Relaxed structures from a DFT study of O on N's site in a stack of amorphous HfO2 between TaN(001) electrodes with 4.8 more O per nm²

They can include metastable forms and reference structures, such as a clean host or a free molecule. Learned potentials proposed many of the starting structures, and made any amorphous part.

A periodic cell (Hf57N64O127Ta65), relaxed in r2SCAN:
313
Lattice="11.2093 0 0 0 11.2093 0 -0.2153 0.2225 28.7962" pbc="T T T"
Ta 10.752 0.128 0.004
Ta 3.634 1.132 0.06
N 5.834 1.296 0.073
Ta 7.887 1.892 0.079
Ta 1.056 2.755 0.118
Ta 5.522 3.589 0.112
Ta 9.734 4.261 0.133
Ta 7.128 6.264 0.054
Ta 1.971 9.744 0.079
N 4.14 10.164 0.135
N 8.361 10.793 0.09
N 3.269 3.222 0.196
N 0.6 4.872 0.228
N 5.03 5.723 0.179
N 9.268 6.566 0.233
N 6.82 8.342 0.197
N 11.041 9.219 0.173
N 2.332 7.616 0.255
N 2.841 5.415 1.561
N 0.2 7.036 2.006
N 8.95 8.761 2.05
N 6.22 10.372 2.024
Ta 1.609 0.531 2.06
Ta 10.268 2.356 2.073
Ta 7.557 3.895 2.084
N 4.551 7.983 2.1
N 3.707 1.265 2.168
N 8.138 1.741 2.243
N 10.585 0.103 2.325
Ta 5.905 1.347 2.269
Ta 3.168 3.459 2.322
N 7.052 6.047 2.26
N 2.047 9.527 2.264
Ta 4.102 10.246 2.293
Ta 8.308 10.778 2.254
N 1.149 2.763 2.406
N 5.377 3.549 2.364
N 9.763 4.476 2.417
Ta 0.841 5.003 2.363
Ta 4.836 5.74 2.387
Ta 9.21 6.655 2.377
Ta 2.418 7.342 2.362
Ta 6.778 8.278 2.354
Ta 11.124 9.161 2.366
N 1.521 0.618 4.278
Ta 3.575 0.841 4.282
N 10.088 2.218 4.294
N 7.471 3.972 4.343
Ta 0.309 7.088 4.283
Ta 4.549 7.827 4.338
Ta 7.944 1.776 4.403
Ta 7.271 6.26 4.422
Ta 8.793 8.656 4.38
Ta 6.374 10.604 4.352
N 8.584 10.847 4.389
N 3.186 3.058 4.521
Ta 5.212 3.813 4.525
Ta 2.851 5.355 4.54
Ta 1.887 9.664 4.464
Ta 10.681 0.15 4.643
Ta 1.036 2.722 4.649
N 0.641 4.925 4.585
N 9.463 6.548 4.575
N 6.628 8.435 4.638
N 10.919 9.163 4.579
N 4.152 9.986 4.563
O 5.625 1.602 4.66
Ta 9.693 4.4 4.676
N 5.077 5.859 4.703
N 2.42 7.556 4.65
N 3.561 0.974 6.503
N 6.265 10.641 6.524
Ta 1.419 0.706 6.616
N 7.891 1.816 6.587
Ta 10.105 2.438 6.622
Ta 7.755 4.027 6.584
N 0.262 7.063 6.643
N 4.456 7.953 6.609
N 8.817 8.785 6.621
N 2.011 9.78 6.632
Ta 8.425 10.837 6.583
Ta 3.378 3.147 6.739
N 5.573 3.705 6.666
Ta 0.625 4.769 6.727
N 7.17 6.231 6.661
Ta 9.332 6.79 6.742
N 2.776 5.376 6.763
Ta 11.041 9.309 6.756
N 10.475 0.264 6.939
Ta 5.65 1.527 6.873
Ta 2.326 7.624 6.883
Ta 6.57 8.421 6.851
Ta 4.186 10.123 6.87
N 1.119 2.775 6.962
N 9.779 4.633 7.034
Ta 4.99 5.817 6.985
N 1.58 0.558 8.748
N 10.139 2.368 8.739
N 8.383 10.865 8.707
Ta 8.057 2.145 8.75
N 7.621 4.143 8.785
Ta 6.314 10.379 8.797
Ta 3.778 1.004 8.854
N 3.102 3.08 8.88
Ta 5.271 3.67 8.913
N 0.671 5.078 8.861
Ta 7.179 6.191 8.896
N 9.298 6.823 8.86
Ta 1.991 9.575 8.901
N 5.97 1.483 9.008
Ta 2.86 5.235 9.005
Ta 0.392 7.273 8.966
Ta 4.588 7.868 8.95
N 10.898 9.238 8.988
N 2.533 7.387 9.054
N 6.874 8.326 9.053
N 4.12 10.004 9.096
Ta 10.374 11.189 9.118
Ta 9.885 4.506 9.339
N 4.995 5.767 9.284
Ta 0.915 2.448 9.47
Ta 8.797 8.751 9.7
O 11.108 0.953 10.65
O 7.985 2.239 10.761
O 10.977 3.532 10.841
O 6.222 10.55 10.801
O 4.055 0.857 10.939
O 5.165 3.533 10.89
O 2.668 4.969 10.947
O 7.181 5.903 10.882
O 9.404 10.299 10.91
O 0.676 7.168 11.016
O 2.206 9.656 10.971
O 9.752 5.465 11.059
O 4.686 7.89 11.074
O 1.886 2.239 11.163
Hf 6.072 1.35 11.301
O 8.486 8.098 11.464
Hf 5.284 5.936 11.559
Hf 4.252 9.952 11.585
Hf 0.685 5.243 11.932
Hf 3.442 3.101 12.245
Hf 0.833 0.914 12.459
Hf 8.624 6.266 12.527
Hf 1.343 8.518 12.507
Hf 8.843 2.601 12.569
O 0.206 10.214 12.692
Hf 9.35 9.599 12.811
O 7.535 1.102 12.853
O 5.215 2.331 13.013
O 7.885 4.318 12.988
O 4.338 4.9 13.045
O 6.503 6.634 13.086
O 5.265 10.887 13.062
O 1.854 4.061 13.23
O 10.346 7.892 13.187
O 10.575 1.897 13.349
O 3.194 9.151 13.268
O 2.582 1.337 13.38
O 1.623 6.581 13.352
O 10.511 5.348 13.483
O 7.721 8.958 14.123
Hf 5.987 1.003 14.269
O 9.425 10.832 14.43
Hf 2.996 5.225 14.557
O 8.536 2.62 14.707
O 4.271 6.974 14.665
O 8.46 6.264 14.801
Hf 6.31 7.572 14.821
O 1.197 8.609 14.81
Hf 11.095 6.765 14.851
Hf 7.446 4.332 15.017
O 0.673 0.439 15.164
O 3.342 3.212 15.151
Hf 3.284 8.562 15.34
Hf 2.545 1.21 15.389
Hf 9.988 1.412 15.45
O 4.469 0.695 15.608
O 5.191 9.235 15.685
O 7.077 0.176 15.773
O 6.138 3.057 15.906
O 1.65 6.224 15.853
O 10.046 8.361 15.871
Hf 8.352 9.789 15.917
O 6.318 5.898 16.082
Hf 0.395 9.828 16.184
O -0.089 2.869 16.258
O 2.542 10.309 16.482
O 10.542 5.753 16.726
O 7.386 8.103 16.655
O 3.754 5.151 16.769
O 9.904 10.849 16.838
O 8.412 4.351 16.854
Hf 8.627 6.497 16.903
Hf 4.33 3.233 16.965
Hf 5.506 10.771 17.068
O 2.671 2.009 17.25
O 3.53 7.676 17.255
O 8.979 1.825 17.471
Hf 10.394 3.918 17.688
O 5.43 1.591 17.852
Hf 2.129 6.228 17.852
Hf 5.265 6.412 17.86
O 0.873 8.86 17.899
O 7.247 10.212 17.931
Hf 7.242 2.768 18.061
O 0.805 0.466 18.154
O 1.264 4.345 18.413
O 5.743 4.281 18.398
O 9.456 7.618 18.381
O 7.357 6.311 18.646
Hf 2.32 10.282 18.73
Hf 10.056 0.455 18.751
O 4.469 10.612 18.817
Hf 1.703 2.297 18.986
O 5.637 8.09 19.11
Hf 7.672 8.542 19.084
O 10.879 2.441 19.153
O 3.661 3.087 19.234
O 3.758 5.93 19.175
O 8.533 3.723 19.331
O 1.005 6.787 19.519
O 9.38 9.868 19.478
Hf 10.895 8.399 19.597
Hf 4.722 1.327 19.838
O 6.811 1.644 19.794
O 2.689 0.803 19.978
O 0.746 10.087 20.122
O 2.943 8.985 20.161
O 10.336 5.014 20.321
O 9.188 1.19 20.437
Hf 4.554 4.506 20.383
Hf 8.236 5.437 20.4
O 8.507 7.409 20.748
Hf 4.858 9.075 20.796
Hf 10.041 2.95 21.003
O 7.063 9.479 20.959
Hf 1.12 5.4 21.052
O 6.371 4.934 21.233
Hf 7.503 0.377 21.288
O 1.019 3.199 21.264
O 5.331 11.287 21.361
O 4.9 2.742 21.502
O 3.111 5.011 21.658
O 10.906 8.421 21.735
O 4.824 7.409 21.828
Hf 1.714 9.516 21.881
O 8.605 4.168 22.119
O 1.926 7.219 22.122
Hf 8.647 8.613 22.387
O 3.62 9.913 22.41
O 8.952 10.627 22.418
O 0.891 11.238 22.622
O 7.237 1.697 22.714
O 10.41 1.925 22.677
Hf 6.335 3.518 22.842
O 0.149 5.359 22.769
Hf 3.742 6.421 23.146
O 9.372 6.882 23.178
Hf 4.465 0.289 23.321
Hf 1.094 2.352 23.294
Hf 0.323 7.364 23.511
Hf 10.401 11.117 23.725
O 2.843 1.366 23.908
O 4.842 4.731 23.873
Hf 9.45 4.897 23.857
O 7.429 8.419 24.012
O 1.505 9.011 24.036
O 6.26 10.841 24.003
O 10.066 9.06 24.206
O 5.305 2.139 24.338
O 2.146 3.79 24.339
O 4.568 7.931 24.529
O 7.589 3.482 24.556
O 10.784 3.554 24.642
O 2.166 6.594 24.613
O 9.072 1.011 24.804
O 0.513 1.127 24.986
Hf 7.132 1.333 25.043
O 8.097 5.832 25.001
O 3.8 10.423 25.019
O 10.702 6.259 25.092
Hf 8.958 7.655 25.328
Hf 6.069 9.282 25.301
Hf 3.949 3.422 25.387
Hf 2.872 8.409 25.511
Hf 1.002 4.89 25.683
Hf 2.28 0.381 25.764
Hf 10.087 2.256 26.291
Hf 7.392 4.499 26.414
O 7.839 8.954 26.523
O 6.355 11.174 26.511
O 2.882 4.717 26.593
O 3.401 1.712 26.677
O 7.844 2.245 26.785
O 5.416 3.802 26.776
O 9.43 4.334 26.825
O 1.94 9.844 26.796
O 10.326 0.328 26.942
O 0.668 3.196 26.895
O 6.821 6.398 26.981
O 1.044 6.508 27.084
O 3.535 7.229 27.076
O 10.038 8.01 27.053
O 5.078 9.119 27.083
Ta 2.627 5.833 28.28
Ta 6.014 10.573 28.348
Ta 8.71 8.92 28.377
N 1.372 0.903 28.54
N 9.852 2.384 28.626
N 7.388 4.312 28.648
Ta -0.034 7.28 28.591
Ta 4.377 8.104 28.69

A periodic cell (Hf57N64O127Ta65), relaxed in r2SCAN:
313
Lattice="11.2093 0 0 0 11.2093 0 -0.2153 0.2225 28.7962" pbc="T T T"
Ta 10.651 0.128 0.021
N 5.82 1.388 0.014
Ta 7.108 6.242 0.034
Ta 3.705 1.159 0.078
Ta 7.885 1.908 0.092
Ta 1.018 2.749 0.133
Ta 5.498 3.629 0.111
Ta 9.746 4.27 0.138
N 6.768 8.31 0.138
Ta 1.886 9.713 0.071
N 4.062 10.15 0.096
N 8.447 10.834 0.058
N 3.243 3.213 0.195
N 0.588 4.883 0.235
N 5.008 5.738 0.162
N 2.304 7.605 0.241
N 10.989 9.227 0.152
N 9.238 6.577 0.269
N 6.262 10.43 1.504
N 2.82 5.422 1.571
N 0.189 7.096 2.025
N 4.551 7.953 2.046
N 8.881 8.797 2.05
Ta 10.241 2.354 2.098
Ta 7.518 3.918 2.083
Ta 1.462 0.474 2.177
N 3.63 1.145 2.161
Ta 5.862 1.24 2.242
N 2.149 9.552 2.165
Ta 8.205 10.859 2.236
N 8.02 1.813 2.346
Ta 3.163 3.461 2.297
N 5.37 3.502 2.349
N 7.054 6.175 2.29
Ta 6.677 8.483 2.346
Ta 11.139 9.278 2.335
Ta 4.278 10.146 2.285
N 10.44 0.159 2.385
N 1.136 2.776 2.421
N 9.73 4.513 2.408
Ta 0.821 5.022 2.379
Ta 4.839 5.739 2.38
Ta 9.226 6.667 2.437
Ta 2.416 7.358 2.363
Ta 3.584 0.791 4.26
N 10.245 2.348 4.295
Ta 0.314 7.13 4.292
Ta 4.483 7.847 4.327
Ta 6.285 10.444 4.347
N 1.445 0.618 4.42
N 3.283 2.988 4.428
N 7.465 3.986 4.356
Ta 8.832 8.648 4.358
Ta 1.966 9.689 4.353
N 8.407 10.868 4.424
Ta 5.218 3.813 4.486
Ta 7.352 6.23 4.471
O 5.796 1.506 4.554
Ta 8.165 1.886 4.551
N 0.63 4.962 4.581
Ta 2.851 5.329 4.553
N 9.513 6.574 4.636
N 6.648 8.316 4.619
N 10.975 9.26 4.572
N 4.143 9.952 4.632
Ta 10.482 0.211 4.671
Ta 1.153 2.769 4.687
Ta 9.687 4.426 4.656
N 5.103 5.868 4.663
N 2.384 7.532 4.67
N 3.63 1 6.478
N 6.301 10.57 6.545
N 5.481 3.591 6.634
Ta 7.745 4.012 6.59
N 4.478 7.936 6.608
N 8.812 8.788 6.606
N 1.955 9.784 6.567
Ta 8.557 10.864 6.632
Ta 1.514 0.741 6.692
N 7.875 1.79 6.651
Ta 10.107 2.435 6.652
Ta 3.2 3.159 6.66
Ta 0.689 4.78 6.72
N 7.194 6.225 6.661
N 0.294 7.064 6.674
N 2.806 5.419 6.781
Ta 9.35 6.798 6.784
Ta 11.014 9.287 6.783
Ta 5.699 1.409 6.909
Ta 2.362 7.659 6.902
Ta 6.571 8.409 6.865
Ta 4.127 10.111 6.889
N 10.6 0.289 6.962
Ta 5.019 5.788 6.962
N 1.037 2.764 7.074
N 9.806 4.643 7.052
N 1.641 0.572 8.777
Ta 8.028 2.138 8.781
N 10.091 2.361 8.764
N 3.166 3.086 8.829
N 7.619 4.129 8.794
Ta 6.306 10.367 8.823
N 8.397 10.837 8.754
Ta 3.8 0.992 8.859
Ta 5.309 3.668 8.906
N 0.701 5.046 8.895
Ta 7.147 6.172 8.894
N 9.294 6.829 8.874
Ta 1.981 9.585 8.912
N 5.976 1.467 9.035
Ta 2.859 5.218 9.014
Ta 0.396 7.284 8.984
N 2.547 7.373 9.04
Ta 4.633 7.891 8.96
N 10.903 9.227 9.032
N 6.885 8.313 9.062
N 4.133 9.99 9.144
Ta 10.379 11.166 9.113
Ta 9.904 4.515 9.333
N 4.97 5.767 9.255
Ta 0.88 2.47 9.474
Ta 8.798 8.743 9.733
O 11.123 0.95 10.639
O 7.978 2.228 10.783
O 6.241 10.518 10.829
O 4.067 0.86 10.946
O 10.95 3.518 10.867
O 5.167 3.572 10.874
O 7.172 5.887 10.879
O 9.413 10.281 10.948
O 2.7 4.968 10.952
O 0.698 7.159 11.026
O 2.215 9.646 10.985
O 9.766 5.481 11.052
O 4.702 7.879 11.081
O 1.897 2.262 11.152
Hf 6.084 1.307 11.331
O 8.471 8.087 11.487
Hf 5.279 5.914 11.562
Hf 4.254 9.942 11.598
Hf 0.691 5.236 11.936
Hf 3.451 3.098 12.245
Hf 0.847 0.913 12.441
Hf 8.629 6.251 12.526
Hf 1.349 8.514 12.517
Hf 8.862 2.586 12.578
O 0.222 10.215 12.709
Hf 9.357 9.589 12.834
O 7.557 1.082 12.875
O 5.244 2.352 13.002
O 7.904 4.306 12.986
O 4.345 4.891 13.057
O 6.505 6.605 13.094
O 5.269 10.933 13.055
O 1.861 4.054 13.229
O 10.362 7.884 13.185
O 3.208 9.147 13.278
O 2.59 1.332 13.375
O 10.59 1.878 13.355
O 1.631 6.57 13.357
O 10.519 5.338 13.481
O 7.722 8.954 14.131
Hf 6 1.038 14.288
O 9.446 10.818 14.455
Hf 2.999 5.22 14.56
O 8.548 2.615 14.712
O 4.275 6.966 14.669
O 8.474 6.257 14.8
Hf 6.313 7.563 14.818
O 1.203 8.598 14.812
Hf -0.111 6.756 14.853
Hf 7.454 4.329 15.011
O 3.349 3.203 15.145
O 0.68 0.439 15.187
Hf 3.288 8.556 15.346
Hf 2.551 1.205 15.385
Hf 9.998 1.405 15.465
O 4.474 0.686 15.604
O 5.196 9.228 15.682
O 7.084 0.171 15.775
O 6.138 3.041 15.875
O 1.651 6.216 15.858
O 10.048 8.35 15.868
Hf 8.354 9.783 15.93
O 6.327 5.887 16.078
Hf 0.394 9.822 16.178
O -0.082 2.871 16.26
O 2.547 10.302 16.482
O 10.544 5.748 16.732
O 7.383 8.092 16.653
O 3.759 5.144 16.765
O 8.414 4.344 16.853
Hf 8.63 6.492 16.901
O 9.907 10.835 16.859
Hf 4.339 3.228 16.958
Hf 5.509 10.761 17.061
O 2.683 2.006 17.247
O 3.534 7.668 17.256
O 8.992 1.819 17.477
Hf 10.396 3.913 17.692
O 5.442 1.586 17.842
Hf 2.134 6.221 17.854
Hf 5.271 6.405 17.855
O 0.871 8.863 17.897
O 7.249 10.203 17.929
O 0.816 0.476 18.148
Hf 7.253 2.76 18.064
O 1.27 4.342 18.413
O 5.753 4.273 18.385
O 9.456 7.625 18.374
O 7.361 6.307 18.647
Hf 2.319 10.286 18.722
Hf 10.074 0.443 18.767
O 4.468 10.611 18.807
Hf 1.709 2.298 18.981
O 5.638 8.088 19.102
Hf 7.673 8.539 19.087
O 10.886 2.438 19.158
O 3.669 3.086 19.227
O 3.766 5.924 19.171
O 8.538 3.72 19.333
O 1.008 6.788 19.516
O 9.374 9.863 19.494
Hf 10.895 8.398 19.593
Hf 4.727 1.325 19.822
O 6.816 1.646 19.793
O 2.694 0.804 19.975
O 0.734 10.099 20.11
O 2.934 8.986 20.151
O 10.338 5.016 20.315
O 9.189 1.189 20.439
Hf 4.551 4.502 20.384
Hf 8.237 5.436 20.398
O 8.521 7.405 20.744
Hf 4.854 9.073 20.784
Hf 10.04 2.953 21.001
O 7.065 9.472 20.961
Hf 1.118 5.404 21.053
O 6.369 4.932 21.228
Hf 7.504 0.376 21.292
O 1.019 3.206 21.261
O 5.338 11.286 21.336
O 4.897 2.734 21.505
O 3.107 5.008 21.652
O 10.914 8.428 21.735
O 4.816 7.405 21.807
Hf 1.713 9.527 21.872
O 8.608 4.18 22.117
O 1.928 7.221 22.121
Hf 8.662 8.618 22.375
O 3.622 9.929 22.387
O 8.959 10.633 22.416
O 0.892 11.244 22.607
O 7.245 1.714 22.706
O 10.409 1.938 22.679
Hf 6.331 3.527 22.843
O 0.15 5.366 22.771
Hf 3.736 6.43 23.14
O 9.376 6.894 23.179
Hf 4.471 0.315 23.283
Hf 1.098 2.373 23.285
Hf 0.334 7.375 23.519
Hf 10.41 11.127 23.718
O 2.847 1.389 23.878
O 4.835 4.737 23.869
Hf 9.45 4.914 23.853
O 6.27 10.85 23.933
O 7.441 8.43 24.002
O 1.524 9.024 24.03
O 10.08 9.071 24.213
O 5.307 2.152 24.339
O 2.143 3.803 24.34
O 7.596 3.5 24.55
O 4.569 7.937 24.489
O 2.165 6.607 24.619
O 10.776 3.569 24.651
O 9.083 1.005 24.815
O 0.52 1.145 24.959
Hf 7.137 1.337 25.027
O 8.105 5.846 25.013
O 3.812 10.449 24.98
O 10.703 6.273 25.091
Hf 8.959 7.676 25.335
Hf 6.077 9.31 25.254
Hf 3.946 3.435 25.388
Hf 2.902 8.43 25.504
Hf 2.286 0.388 25.724
Hf 0.991 4.895 25.686
Hf 10.089 2.261 26.286
Hf 7.402 4.497 26.409
O 6.361 11.186 26.427
O 7.82 8.965 26.532
O 2.863 4.708 26.604
O 3.375 1.715 26.676
O 7.85 2.265 26.78
O 5.412 3.84 26.77
O 9.44 4.356 26.844
O 1.936 9.872 26.783
O 10.412 0.359 26.948
O 0.666 3.183 26.912
O 6.812 6.404 26.975
O 4.991 9.097 26.985
O 1.011 6.491 27.092
O 3.493 7.202 27.061
O 10.008 7.999 27.076
Ta 2.579 5.822 28.284
Ta 5.903 10.521 28.261
Ta 8.696 8.94 28.414
N 9.85 2.398 28.628
Ta -0.057 7.278 28.61
Ta 4.347 8.092 28.645
N 1.382 0.897 28.693
N 7.395 4.33 28.652
